Relaxed structures from a DFT study of C on O's site next to N on O's site in SiO2 (P3221)

They can include metastable forms, forms that only their symmetry keeps from distorting, and reference structures, such as a clean host or a free molecule. Many lattices were held, and may come from another functional. Learned potentials proposed many of the starting structures, and made any amorphous part.

A supercell with the defect (1 C, 1 N, 94 O and 48 Si atoms, net moment 1 μB), relaxed in HSE06:
144
Lattice="-12.2981 4.2602 0 -2.4596 -12.7805 0 7.3788 4.2602 10.8321" pbc="T T T"
Si -6.031 -10.514 0.025
Si -8.526 -6.298 0.027
Si -13.457 -6.221 0.005
Si -8.702 2.152 0.166
O -2.187 -6.205 0.369
O -4.713 -1.629 0.593
O -4.612 -10.261 0.735
O -7.097 -6.033 0.72
O -12.007 -5.947 0.656
O -9.527 -1.703 0.713
O -7.215 2.438 0.713
O -2.301 -2.558 0.889
O -12.088 2.26 0.891
O -9.58 -6.796 1.142
O -4.623 -6.813 1.132
O -7.108 -2.548 1.098
O -12.015 -2.362 1.122
O -4.676 1.841 1.112
O -2.129 -11.007 1.177
O -9.627 1.595 1.373
Si -1.23 -6.451 1.635
Si -3.662 -2.219 1.662
Si -6.05 -6.555 1.831
Si -11.022 -6.522 1.805
Si -8.516 -2.27 1.83
Si -6.11 2.011 1.808
Si -3.562 -10.747 1.852
Si -11.068 1.84 2.069
O -4.22 -3.594 2.275
O -11.608 -7.891 2.417
O -1.607 -7.795 2.442
O -6.574 -7.935 2.47
O -9.089 -3.63 2.471
O -6.532 0.603 2.459
O -1.583 0.646 2.504
O -1.409 -5.138 2.557
O -3.461 -1.14 2.845
O 0.769 -3.739 2.916
O -3.447 -9.607 2.987
O -10.884 -5.451 3.002
O -5.895 -5.461 3.005
O -8.356 -1.192 3.015
O -6.035 3.134 2.965
O 1.335 -1.168 3.082
Si -4.972 -4.251 3.531
Si -7.532 -8.536 3.62
Si -2.491 -8.473 3.61
Si -9.969 -4.295 3.649
Si -7.435 -0.027 3.631
Si -2.61 0.015 3.569
Si -9.991 4.249 3.636
Si -0.575 -4.313 3.67
O -3.597 1.159 4.128
O -5.914 -3.163 4.242
O -1.391 -3 4.154
O -8.443 -7.381 4.267
O -3.407 -7.341 4.298
O -10.95 -3.223 4.344
O -8.385 1.09 4.291
O 1.412 1.113 4.359
O -3.859 -4.771 4.585
O -1.527 -9.122 4.731
O -8.966 3.627 4.714
O -8.973 -4.885 4.773
O -6.45 -0.635 4.757
O -1.79 -0.552 4.839
O -4.156 3.615 4.789
C -0.446 -5.47 5.115
Si -3.314 -6.095 5.323
Si -8.44 -6.258 5.425
Si -6.109 -2.07 5.404
Si -1.282 -1.972 5.398
Si -8.507 2.25 5.404
Si -3.63 2.205 5.357
Si 1.37 2.289 5.461
Si 1.022 -6.52 5.601
N -1.636 -5.9 5.829
O -6.937 -6.054 5.984
O 0.226 -1.852 5.951
O -2.166 2.408 5.993
O 2.455 -5.945 6.12
O -7.083 2.506 6.1
O 2.823 2.506 6.127
O -7.332 -2.544 6.323
O -4.768 -1.938 6.272
O -4.341 -6.434 6.547
O 2.709 -2.484 6.502
O -4.622 1.648 6.499
O -2.213 -2.477 6.612
O 0.314 1.884 6.616
O -6.98 6.06 6.609
O 0.356 -7.249 6.909
Si -5.862 -6.42 7.136
Si -8.687 -2.239 7.122
Si 1.251 -2.248 7.137
Si -6.019 2.022 7.207
Si -1.182 1.994 7.201
Si -1.085 -6.624 7.324
Si -3.629 -2.289 7.349
Si 3.854 1.993 7.262
O 3.189 -7.881 7.829
O -2.03 -7.797 7.848
O 0.759 -3.61 7.839
O -3.829 4.947 7.8
O -1.631 0.594 7.863
O 3.312 0.594 7.855
O -6.563 0.709 7.952
O -3.941 -3.664 8.127
O 1.307 -1.063 8.232
O -5.789 3.227 8.246
O 3.881 -5.401 8.261
O -5.958 -5.304 8.299
O -3.559 -1.091 8.42
O -1.261 3.107 8.371
O -0.977 -5.489 8.464
O 3.939 3.043 8.485
Si 2.283 0.002 8.95
Si -4.841 4.34 8.912
Si -0.081 -4.278 9.039
Si -7.565 -0.001 8.99
Si -2.563 0.004 9.045
Si -0.365 4.257 9.049
Si 2.395 -8.541 9.065
Si -5.053 -4.268 9.129
O -5.784 5.479 9.546
O 3.654 -3.209 9.56
O 1.384 1.165 9.604
O -1.033 -3.18 9.726
O -5.986 -3.076 9.676
O -3.46 1.158 9.714
O 1.462 -7.441 9.776
O -1.295 5.323 9.808
O 0.93 -4.874 10.141
O 3.133 -0.701 10.122
O 0.665 3.627 10.113
O -3.992 3.691 10.117
O -1.629 -0.661 10.179
O -6.676 -0.613 10.193
O 5.904 3.663 10.164
O -4.359 -4.994 10.388
Si 3.668 -2.091 10.719
Si 6.281 2.218 10.79
Si -3.564 2.318 10.827
Si 1.244 2.275 10.768
